Relaxed point defects in Cd2TeSe (R3m)

Each is one defect in a periodic cell, named by the atoms that it adds and removes. Nearby atoms may have rearranged, and its site needn't be the most stable one. Unless it was free, the lattice is the bulk crystal's, which may come from another functional.

Cd in place of one Te atom (Cd25Se12Te11, charge -1, atomic moments summing to 0.5 μB), relaxed in r2SCAN+rVV10:
48
Lattice="-8.9249 2.5764 -7.2867 -2.2312 -9.0174 -7.2867 -11.1561 1.2882 7.2867" pbc="T T T"
Cd -10.676 -3.706 -11.441
Te -12.987 -5.083 -10.116
Cd -9.416 -5.403 -9.564
Cd -17.803 -5.188 -7.418
Cd -13.307 -5.185 -7.274
Cd -11.138 -1.31 -7.288
Cd -8.949 2.552 -7.271
Cd -8.966 -5.165 -6.992
Se -17.879 -2.598 -6.709
Se -15.588 -6.43 -6.512
Se -13.402 -2.587 -6.526
Se -11.176 1.276 -6.48
Se -6.632 -6.461 -6.403
Se -8.912 -2.501 -6.394
Se -11.239 -6.495 -6.216
Cd -18.764 -3.148 -4.235
Cd -6.298 1.683 -4.164
Cd -13.626 -2.609 -3.873
Cd -4.476 -2.575 -3.92
Cd -15.762 1.07 -3.875
Cd -6.438 -6.522 -3.773
Cd -15.564 -6.371 -3.828
Cd -8.853 -2.287 -3.766
Cd -11.09 1.321 -3.819
Cd -11.036 -6.379 -3.587
Te -16.027 -3.754 -2.989
Te -17.965 -0.444 -3.005
Te -8.782 -7.882 -2.931
Te -6.721 -3.88 -2.861
Te -11.192 -3.672 -2.933
Te -2.22 -3.831 -2.844
Te -13.366 0.002 -2.84
Te -4.444 0.005 -2.845
Te -8.643 0.343 -2.828
Cd -15.704 -3.844 -0.175
Cd -17.877 -0.096 -0.192
Cd -11.15 -3.805 -0.134
Cd -6.675 -3.859 -0.042
Cd -13.364 0.013 0.003
Cd -4.468 0.027 -0.002
Cd -8.905 0.076 0.01
Se -13.427 -5.104 0.548
Se -17.825 2.496 0.544
Se -15.618 -1.289 0.713
Se -11.128 -1.268 0.771
Se -6.703 -1.304 0.761
Cd -11.055 -1.281 3.455
Te -11.13 1.299 4.493

One interstitial Cd atom (Cd49Se24Te24, charge +2), relaxed in r2SCAN+rVV10:
97
Lattice="13.3874 7.7292 0 13.3874 -7.7292 0 -4.4625 5.1528 -14.5733" pbc="T T T"
Cd 2.214 1.303 -14.57
Cd 4.467 5.134 -14.571
Cd 8.928 5.133 -14.572
Cd 2.22 9.008 -14.572
Cd 9.062 -2.492 -14.516
Cd 17.716 5.237 -14.5
Cd 6.697 8.867 -14.492
Se 4.462 0.043 -13.801
Se 8.931 0.042 -13.807
Se 13.389 0.003 -13.81
Se -2.195 3.852 -13.817
Se 2.234 3.87 -13.818
Se 6.698 3.871 -13.815
Se 11.159 3.867 -13.818
Se 15.586 3.851 -13.809
Se 20.084 3.871 -13.832
Se 4.435 7.709 -13.797
Se 8.961 7.709 -13.804
Se 13.392 7.732 -13.813
Cd 4.448 0.021 -11.152
Cd 8.943 0.019 -11.159
Cd 13.388 -0.001 -11.169
Cd -2.207 3.87 -11.171
Cd 2.234 3.87 -11.176
Cd 6.7 3.87 -11.176
Cd 11.157 3.861 -11.177
Cd 15.592 3.873 -11.162
Cd 8.937 7.704 -11.157
Cd 13.389 7.733 -11.174
Cd 20.082 3.873 -11.064
Cd 4.453 7.701 -11.148
Te 17.831 2.568 -10.158
Te 8.947 10.296 -10.153
Te 6.697 -1.259 -10.14
Te 11.159 -1.289 -10.136
Te 0.011 2.576 -10.131
Te 4.467 2.595 -10.134
Te 8.927 2.59 -10.124
Te 13.379 2.572 -10.126
Te 2.22 6.435 -10.117
Te 6.699 6.442 -10.124
Te 11.172 6.433 -10.125
Te 15.617 6.444 -10.13
Cd 6.7 -1.286 -7.317
Cd 11.163 -1.305 -7.331
Cd 15.625 -1.288 -7.309
Cd 0.001 2.598 -7.325
Cd 4.487 2.591 -7.331
Cd 8.915 2.575 -7.317
Cd 13.411 2.572 -7.32
Cd 17.842 2.59 -7.339
Cd 22.318 2.599 -7.332
Cd 6.69 6.43 -7.316
Cd 11.161 6.441 -7.322
Cd 15.635 6.431 -7.322
Se 2.233 1.29 -6.588
Se 11.163 1.293 -6.581
Se 20.089 1.293 -6.587
Se 13.389 5.156 -6.552
Se 11.156 9.018 -6.563
Se 8.93 -2.569 -6.546
Se 13.391 -2.569 -6.536
Se 6.694 1.286 -6.541
Se 15.635 1.29 -6.546
Se 4.466 5.153 -6.537
Se 8.936 5.157 -6.543
Se 17.861 5.152 -6.548
Cd 11.165 1.04 -4.001
Cd 2.455 1.42 -4.008
Cd 19.87 1.42 -4.001
Cd 24.546 1.401 -3.961
Cd 13.489 5.092 -3.952
Cd 8.931 -2.566 -3.923
Cd 13.392 -2.568 -3.916
Cd 17.852 -2.576 -3.918
Cd 6.694 1.285 -3.919
Cd 15.634 1.288 -3.924
Cd 8.839 5.101 -3.94
Cd 17.863 5.154 -3.924
Te 22.227 0.06 -2.859
Te 11.165 3.761 -2.852
Te 13.479 7.78 -2.874
Te 11.16 -3.821 -2.819
Te 15.612 -3.835 -2.823
Te 4.48 -0.022 -2.823
Te 8.904 0.002 -2.822
Te 13.429 0.005 -2.823
Te 17.84 -0.022 -2.822
Te 6.662 3.844 -2.816
Te 15.667 3.846 -2.82
Te 20.103 3.899 -2.822
Cd 11.16 6.444 -1.969
Cd 15.643 -3.852 0.001
Cd 11.158 -3.842 -0.002
Cd 4.485 0.017 0.001
Cd 17.833 0.016 0.001
Cd 15.638 3.857 -0.004

Te in place of one Cd atom (Cd47Se24Te25, charge +2), relaxed in r2SCAN+rVV10:
96
Lattice="13.3874 7.7292 0 13.3874 -7.7292 0 -4.4625 5.1528 -14.5733" pbc="T T T"
Cd 13.395 5.141 -14.564
Cd 17.849 5.117 -14.557
Cd -0.028 5.168 -14.557
Cd 8.949 5.16 -14.556
Cd 2.233 1.292 -14.359
Cd 6.674 1.296 -14.388
Cd 4.456 5.134 -14.375
Se 4.459 -0.028 -13.779
Se 8.923 -0.003 -13.834
Se 13.381 0.009 -13.828
Se 20.082 3.846 -13.825
Se -2.241 3.862 -13.827
Se 2.203 3.876 -13.766
Se 6.713 3.875 -13.772
Se 11.163 3.864 -13.812
Se 15.617 3.853 -13.812
Se 4.461 7.73 -13.814
Se 8.931 7.726 -13.821
Se 13.375 7.719 -13.799
Cd 8.929 0.008 -11.184
Cd 13.406 0.019 -11.19
Cd -2.225 3.849 -11.189
Cd 11.163 3.861 -11.172
Cd 15.619 3.861 -11.172
Cd 20.072 3.851 -11.187
Cd 4.463 7.735 -11.162
Cd 8.928 7.705 -11.183
Cd 4.443 -0.005 -11.117
Cd 2.22 3.877 -11.102
Cd 6.701 3.871 -11.109
Cd 13.373 7.717 -11.147
Te 6.702 -1.294 -10.16
Te 11.171 -1.29 -10.188
Te 8.925 10.293 -10.172
Te -0.009 2.566 -10.116
Te 4.462 2.577 -10.105
Te 8.938 2.569 -10.121
Te 13.39 2.579 -10.123
Te 17.849 2.58 -10.124
Te 11.148 6.429 -10.114
Te 15.604 6.429 -10.109
Te 2.232 6.461 -10.112
Te 6.692 6.456 -10.113
Cd 6.643 -1.252 -7.366
Cd 11.228 -1.25 -7.4
Cd 22.318 2.496 -7.382
Cd 15.64 -1.277 -7.303
Cd 0.014 2.564 -7.31
Cd 4.456 2.587 -7.29
Cd 8.927 2.594 -7.314
Cd 13.407 2.589 -7.316
Cd 17.841 2.573 -7.319
Cd 6.692 6.431 -7.301
Cd 11.162 6.423 -7.306
Cd 15.607 6.442 -7.298
Se 8.944 -2.582 -6.741
Se 13.389 -2.579 -6.558
Se 11.157 1.286 -6.56
Se 2.238 1.284 -6.526
Se 6.706 1.287 -6.535
Se 15.62 1.291 -6.528
Se 20.081 1.298 -6.539
Se 4.465 5.155 -6.509
Se 8.925 5.158 -6.528
Se 13.388 5.15 -6.512
Se 17.86 5.15 -6.539
Se 11.16 9.017 -6.542
Cd 13.431 -2.509 -3.954
Cd 11.245 1.291 -3.958
Te 8.888 -2.584 -3.854
Cd 17.839 -2.582 -3.879
Cd 20.101 1.204 -3.932
Cd 24.524 1.219 -3.933
Cd 2.23 1.29 -3.901
Cd 6.632 1.309 -3.922
Cd 15.633 1.293 -3.906
Cd 8.931 5.145 -3.904
Cd 13.373 5.147 -3.884
Cd 17.79 5.204 -3.93
Te 15.582 -3.865 -2.832
Te 4.463 0.004 -2.81
Te 13.404 0.005 -2.811
Te 17.857 0.01 -2.818
Te 22.318 -0.01 -2.808
Te 11.14 3.828 -2.83
Te 6.703 3.86 -2.829
Te 15.625 3.863 -2.827
Te 13.382 7.742 -2.832
Te 11.206 -3.886 -2.748
Te 8.939 0.061 -2.728
Te 19.998 3.815 -2.706
Cd 15.62 -3.852 -0.006
Cd 11.166 3.85 -0.004
Cd 6.687 3.861 -0.002
Cd 15.616 3.866 -0.001
Cd 13.377 7.716 -0.005

One Cd vacancy (Cd47Se24Te24, charge -2), relaxed in r2SCAN+rVV10:
95
Lattice="13.3874 7.7292 0 13.3874 -7.7292 0 -4.4625 5.1528 -14.5733" pbc="T T T"
Se 4.465 0.028 -13.84
Se 8.916 0.013 -13.829
Se 13.395 0.002 -13.812
Se -2.222 3.866 -13.812
Se 2.253 3.854 -13.838
Se 6.682 3.861 -13.835
Se 11.157 3.866 -13.805
Se 15.623 3.874 -13.811
Se 20.082 3.873 -13.815
Se 4.465 7.717 -13.828
Se 8.925 7.731 -13.808
Se 13.401 7.738 -13.827
Cd 4.477 0.005 -11.218
Cd 8.912 -0.004 -11.185
Cd 13.377 -0.007 -11.166
Cd -2.238 3.872 -11.166
Cd 2.243 3.856 -11.216
Cd 6.689 3.86 -11.212
Cd 11.151 3.867 -11.16
Cd 15.62 3.866 -11.167
Cd 20.091 3.878 -11.169
Cd 4.456 7.718 -11.186
Cd 8.922 7.745 -11.163
Cd 13.399 7.739 -11.185
Te 6.688 -1.282 -10.093
Te 11.142 -1.282 -10.095
Te 0.009 2.587 -10.114
Te 4.465 2.574 -10.114
Te 8.917 2.578 -10.109
Te 13.388 2.576 -10.1
Te 17.856 2.569 -10.118
Te 2.227 6.43 -10.112
Te 6.693 6.435 -10.115
Te 15.631 6.45 -10.115
Te 11.163 6.453 -10.109
Te 8.925 10.315 -10.085
Cd 15.584 -1.309 -7.273
Cd -0.02 2.592 -7.274
Cd 4.495 2.551 -7.279
Cd 8.925 2.552 -7.269
Cd 13.354 2.557 -7.259
Cd 17.867 2.586 -7.272
Cd 15.649 6.427 -7.278
Cd 6.695 6.472 -7.277
Cd 11.155 6.484 -7.265
Cd 6.822 -1.364 -7.24
Cd 11.019 -1.365 -7.238
Cd 22.307 2.726 -7.23
Se 13.359 -2.568 -6.493
Se 2.228 1.29 -6.524
Se 6.702 1.263 -6.492
Se 11.147 1.263 -6.49
Se 15.62 1.287 -6.522
Se 20.094 1.301 -6.495
Se 4.462 5.149 -6.531
Se 8.926 5.151 -6.522
Se 13.386 5.155 -6.523
Se 17.869 5.157 -6.497
Se 11.14 9.041 -6.491
Se 8.92 -2.576 -6.236
Cd 17.843 -2.582 -3.879
Cd 2.254 1.279 -3.869
Cd 15.612 1.282 -3.866
Cd 8.928 5.171 -3.865
Cd 13.379 5.155 -3.868
Cd 13.213 -2.657 -3.811
Cd 6.857 1.195 -3.81
Cd 11.001 1.179 -3.808
Cd 20.089 1.462 -3.813
Cd 24.545 1.483 -3.807
Cd 18.004 5.069 -3.816
Te 10.806 -3.654 -2.958
Te 8.929 -0.399 -2.954
Te 20.406 4.051 -2.966
Te 15.575 -3.845 -2.853
Te 22.32 0.024 -2.851
Te 4.488 -0.009 -2.849
Te 13.373 -0.009 -2.845
Te 17.887 0.017 -2.847
Te 6.693 3.832 -2.849
Te 11.151 3.816 -2.847
Te 15.651 3.886 -2.849
Te 13.36 7.754 -2.846
Cd 11.177 -3.864 -0.219
Cd 8.93 0.016 -0.215
Cd 20.07 3.859 -0.222
Cd 15.622 -3.868 -0.032
Cd 0.01 0.008 -0.026
Cd 4.495 -0.013 -0.036
Cd 13.368 -0.01 -0.032
Cd 17.848 0.008 -0.028
Cd 22.316 0.04 -0.038
Cd 6.704 3.872 -0.029
Cd 11.152 3.871 -0.028
Cd 15.624 3.861 -0.029
